Relaxed structures from a DFT study of CH2CHO adsorbed on Cu(111)

They can include metastable forms and reference structures, such as a clean host or a free molecule. Learned potentials proposed many of the starting structures, and made any amorphous part.

A slab (C2Cu64H3O), relaxed in rev-vdW-DF2 with the first 32 atoms held:
70
Lattice="10.2041 0 0 -5.102 8.837 0 0 0 25" pbc="T T F"
Cu 1.276 0.736 6
Cu 3.826 0.736 6
Cu 6.378 0.736 6
Cu 8.929 0.736 6
Cu 0 2.946 6
Cu 2.551 2.946 6
Cu 5.102 2.946 6
Cu 7.653 2.946 6
Cu -1.276 5.155 6
Cu 1.275 5.155 6
Cu 3.826 5.155 6
Cu 6.378 5.155 6
Cu -2.551 7.364 6
Cu 0 7.364 6
Cu 2.551 7.364 6
Cu 5.102 7.364 6
Cu 0 0 8.083
Cu 2.551 0 8.083
Cu 5.102 0 8.083
Cu 7.653 0 8.083
Cu -1.276 2.209 8.083
Cu 1.275 2.209 8.083
Cu 3.826 2.209 8.083
Cu 6.378 2.209 8.083
Cu -2.551 4.418 8.083
Cu 0 4.418 8.083
Cu 2.551 4.418 8.083
Cu 5.102 4.418 8.083
Cu -3.827 6.628 8.083
Cu -1.276 6.628 8.083
Cu 1.276 6.628 8.083
Cu 3.826 6.628 8.083
Cu 2.521 1.487 10.136
Cu -1.3 3.7 10.137
Cu 1.253 3.697 10.133
Cu 3.792 3.693 10.133
Cu 6.342 3.706 10.138
Cu -2.581 5.916 10.146
Cu -0.024 5.911 10.142
Cu 5.07 5.913 10.138
Cu -3.858 8.121 10.139
Cu -1.302 8.121 10.144
Cu -0.048 1.481 10.166
Cu 5.091 1.481 10.173
Cu 7.62 1.491 10.165
Cu 2.519 5.922 10.155
Cu 1.263 8.127 10.189
Cu 3.77 8.118 10.198
Cu 1.25 0.756 12.201
Cu 3.781 0.765 12.205
Cu 8.92 0.82 12.24
Cu -0.026 2.987 12.195
Cu 2.516 2.958 12.201
Cu 5.058 2.988 12.203
Cu 7.62 3.049 12.164
Cu 1.223 5.13 12.185
Cu 3.817 5.14 12.183
Cu -1.315 5.194 12.203
Cu 6.342 5.195 12.212
Cu -2.587 7.395 12.211
Cu -0.057 7.378 12.179
Cu 5.087 7.373 12.184
Cu 6.316 0.818 12.269
Cu 2.496 7.26 12.305
O 7.67 0.649 13.916
C 1.752 7.282 14.386
H 0.703 7.606 14.384
C 2.746 8.256 14.35
H 3.751 8.013 14.737
H 1.968 6.33 14.873

A slab (C2Cu64H3O), relaxed in rev-vdW-DF2 with the first 32 atoms held:
70
Lattice="10.2041 0 0 -5.102 8.837 0 0 0 25" pbc="T T F"
Cu 1.276 0.736 6
Cu 3.826 0.736 6
Cu 6.378 0.736 6
Cu 8.929 0.736 6
Cu 0 2.946 6
Cu 2.551 2.946 6
Cu 5.102 2.946 6
Cu 7.653 2.946 6
Cu -1.276 5.155 6
Cu 1.275 5.155 6
Cu 3.826 5.155 6
Cu 6.378 5.155 6
Cu -2.551 7.364 6
Cu 0 7.364 6
Cu 2.551 7.364 6
Cu 5.102 7.364 6
Cu 0 0 8.083
Cu 2.551 0 8.083
Cu 5.102 0 8.083
Cu 7.653 0 8.083
Cu -1.276 2.209 8.083
Cu 1.275 2.209 8.083
Cu 3.826 2.209 8.083
Cu 6.378 2.209 8.083
Cu -2.551 4.418 8.083
Cu 0 4.418 8.083
Cu 2.551 4.418 8.083
Cu 5.102 4.418 8.083
Cu -3.827 6.628 8.083
Cu -1.276 6.628 8.083
Cu 1.276 6.628 8.083
Cu 3.826 6.628 8.083
Cu -0.027 1.495 10.144
Cu 2.527 1.488 10.134
Cu 5.07 1.482 10.126
Cu 7.619 1.487 10.136
Cu -1.304 3.701 10.142
Cu 1.249 3.703 10.144
Cu -0.029 5.907 10.14
Cu -1.305 8.112 10.134
Cu 1.248 8.109 10.139
Cu 3.801 3.712 10.159
Cu 6.341 3.709 10.15
Cu -2.601 5.898 10.169
Cu 2.545 5.899 10.173
Cu 5.066 5.929 10.209
Cu -3.872 8.113 10.17
Cu 3.808 8.116 10.153
Cu 3.791 0.743 12.202
Cu 6.339 0.748 12.196
Cu 1.261 0.807 12.187
Cu 8.876 0.812 12.187
Cu 5.064 2.895 12.162
Cu -0.036 2.984 12.209
Cu 2.507 2.954 12.196
Cu 7.623 2.959 12.196
Cu 6.363 5.14 12.243
Cu -1.305 5.176 12.206
Cu 1.226 5.176 12.206
Cu -2.568 7.398 12.182
Cu -0.037 7.381 12.208
Cu 2.495 7.394 12.175
Cu 3.76 5.123 12.278
Cu 5.055 7.519 12.297
O 5.091 5.293 13.93
C 5.304 6.52 14.353
H 3.283 7.239 14.384
C 4.341 7.528 14.384
H -3.89 6.737 14.742
H 4.589 8.471 14.873

A slab (C2Cu64H3O), relaxed in rev-vdW-DF2 with the first 32 atoms held:
70
Lattice="10.2041 0 0 -5.102 8.837 0 0 0 25" pbc="T T F"
Cu 1.276 0.736 6
Cu 3.826 0.736 6
Cu 6.378 0.736 6
Cu 8.929 0.736 6
Cu 0 2.946 6
Cu 2.551 2.946 6
Cu 5.102 2.946 6
Cu 7.653 2.946 6
Cu -1.276 5.155 6
Cu 1.275 5.155 6
Cu 3.826 5.155 6
Cu 6.378 5.155 6
Cu -2.551 7.364 6
Cu 0 7.364 6
Cu 2.551 7.364 6
Cu 5.102 7.364 6
Cu 0 0 8.083
Cu 2.551 0 8.083
Cu 5.102 0 8.083
Cu 7.653 0 8.083
Cu -1.276 2.209 8.083
Cu 1.275 2.209 8.083
Cu 3.826 2.209 8.083
Cu 6.378 2.209 8.083
Cu -2.551 4.418 8.083
Cu 0 4.418 8.083
Cu 2.551 4.418 8.083
Cu 5.102 4.418 8.083
Cu -3.827 6.628 8.083
Cu -1.276 6.628 8.083
Cu 1.276 6.628 8.083
Cu 3.826 6.628 8.083
Cu 5.076 1.492 10.14
Cu 7.626 1.492 10.141
Cu 6.348 3.704 10.135
Cu -2.585 5.906 10.135
Cu -0.03 5.905 10.141
Cu 2.526 5.907 10.145
Cu 5.077 5.906 10.136
Cu -1.305 8.113 10.14
Cu 1.246 8.118 10.15
Cu 3.8 8.114 10.145
Cu -0.019 1.494 10.169
Cu 2.516 1.493 10.164
Cu -1.29 3.69 10.168
Cu 1.248 3.688 10.168
Cu 3.783 3.692 10.169
Cu -3.857 8.134 10.169
Cu 1.241 0.672 12.247
Cu 3.831 0.734 12.175
Cu 8.859 0.735 12.18
Cu 6.344 0.757 12.214
Cu -0.114 3.012 12.247
Cu 2.589 3.008 12.245
Cu 5.088 2.965 12.203
Cu 7.592 2.969 12.204
Cu -1.326 5.196 12.203
Cu 1.242 5.216 12.18
Cu 3.804 5.193 12.202
Cu 6.342 5.176 12.207
Cu -2.575 7.366 12.203
Cu -0.034 7.384 12.214
Cu 2.513 7.386 12.213
Cu 5.058 7.364 12.202
O 1.219 2.241 13.58
C 1.221 2.253 14.947
H -0.573 3.348 15.22
H 2.08 1.734 15.388
C 0.274 2.837 15.684
H 0.336 2.81 16.77

A slab (C2Cu64H3O), relaxed in rev-vdW-DF2 with the first 32 atoms held:
70
Lattice="10.2041 0 0 -5.102 8.837 0 0 0 25" pbc="T T F"
Cu 1.276 0.736 6
Cu 3.826 0.736 6
Cu 6.378 0.736 6
Cu 8.929 0.736 6
Cu 0 2.946 6
Cu 2.551 2.946 6
Cu 5.102 2.946 6
Cu 7.653 2.946 6
Cu -1.276 5.155 6
Cu 1.275 5.155 6
Cu 3.826 5.155 6
Cu 6.378 5.155 6
Cu -2.551 7.364 6
Cu 0 7.364 6
Cu 2.551 7.364 6
Cu 5.102 7.364 6
Cu 0 0 8.083
Cu 2.551 0 8.083
Cu 5.102 0 8.083
Cu 7.653 0 8.083
Cu -1.276 2.209 8.083
Cu 1.275 2.209 8.083
Cu 3.826 2.209 8.083
Cu 6.378 2.209 8.083
Cu -2.551 4.418 8.083
Cu 0 4.418 8.083
Cu 2.551 4.418 8.083
Cu 5.102 4.418 8.083
Cu -3.827 6.628 8.083
Cu -1.276 6.628 8.083
Cu 1.276 6.628 8.083
Cu 3.826 6.628 8.083
Cu 2.524 1.496 10.133
Cu -1.304 3.692 10.142
Cu 1.251 3.694 10.133
Cu 3.799 3.7 10.136
Cu 6.347 3.694 10.144
Cu -2.587 5.904 10.146
Cu -0.028 5.903 10.137
Cu 5.068 5.908 10.139
Cu -3.862 8.117 10.138
Cu -1.314 8.119 10.138
Cu -0.042 1.484 10.155
Cu 5.089 1.478 10.173
Cu 7.625 1.469 10.189
Cu 2.52 5.928 10.165
Cu 1.243 8.119 10.165
Cu 3.784 8.14 10.198
Cu 1.284 0.75 12.183
Cu 3.768 0.752 12.203
Cu -0.005 3.002 12.185
Cu 2.522 2.969 12.201
Cu 5.055 2.97 12.206
Cu 7.613 2.987 12.179
Cu -1.33 5.168 12.203
Cu 1.226 5.155 12.195
Cu 3.796 5.166 12.201
Cu 6.332 5.169 12.211
Cu -0.106 7.34 12.163
Cu 2.473 7.328 12.239
Cu -2.603 7.374 12.213
Cu 5.087 7.371 12.184
Cu 6.278 0.749 12.269
Cu 8.993 0.834 12.305
O 1.993 8.494 13.916
C 8.254 0.106 14.351
C 8.612 1.452 14.389
H 7.813 2.204 14.386
H 3.858 8.187 14.736
H -0.658 1.732 14.876

A slab (C2Cu64H3O), relaxed in rev-vdW-DF2 with the first 32 atoms held:
70
Lattice="10.2041 0 0 -5.102 8.837 0 0 0 25" pbc="T T F"
Cu 1.276 0.736 6
Cu 3.826 0.736 6
Cu 6.378 0.736 6
Cu 8.929 0.736 6
Cu 0 2.946 6
Cu 2.551 2.946 6
Cu 5.102 2.946 6
Cu 7.653 2.946 6
Cu -1.276 5.155 6
Cu 1.275 5.155 6
Cu 3.826 5.155 6
Cu 6.378 5.155 6
Cu -2.551 7.364 6
Cu 0 7.364 6
Cu 2.551 7.364 6
Cu 5.102 7.364 6
Cu 0 0 8.083
Cu 2.551 0 8.083
Cu 5.102 0 8.083
Cu 7.653 0 8.083
Cu -1.276 2.209 8.083
Cu 1.275 2.209 8.083
Cu 3.826 2.209 8.083
Cu 6.378 2.209 8.083
Cu -2.551 4.418 8.083
Cu 0 4.418 8.083
Cu 2.551 4.418 8.083
Cu 5.102 4.418 8.083
Cu -3.827 6.628 8.083
Cu -1.276 6.628 8.083
Cu 1.276 6.628 8.083
Cu 3.826 6.628 8.083
Cu -0.025 1.487 10.146
Cu 5.072 1.486 10.141
Cu 7.624 1.489 10.15
Cu -1.303 3.701 10.141
Cu 6.351 3.701 10.141
Cu -2.579 5.911 10.136
Cu -3.851 8.113 10.135
Cu -1.308 8.113 10.135
Cu 1.245 8.115 10.14
Cu 3.802 8.116 10.145
Cu 2.52 1.504 10.168
Cu 1.257 3.704 10.169
Cu 3.791 3.703 10.166
Cu -0.014 5.899 10.169
Cu 2.523 5.897 10.167
Cu 5.058 5.902 10.169
Cu 1.23 0.731 12.2
Cu 3.805 0.733 12.199
Cu 6.344 0.755 12.214
Cu 8.891 0.758 12.214
Cu -0.069 2.944 12.18
Cu 2.514 2.871 12.241
Cu 5.106 2.943 12.176
Cu 7.62 2.966 12.213
Cu -1.331 5.177 12.206
Cu 3.86 5.223 12.245
Cu 6.364 5.174 12.202
Cu -2.586 7.383 12.207
Cu -0.047 7.401 12.206
Cu 2.518 7.426 12.178
Cu 5.08 7.401 12.203
Cu 1.172 5.22 12.251
O 2.528 4.394 13.58
C 2.567 4.355 14.947
H 2.648 2.249 15.172
H 2.543 5.348 15.411
C 2.627 3.227 15.657
H 2.654 3.27 16.744
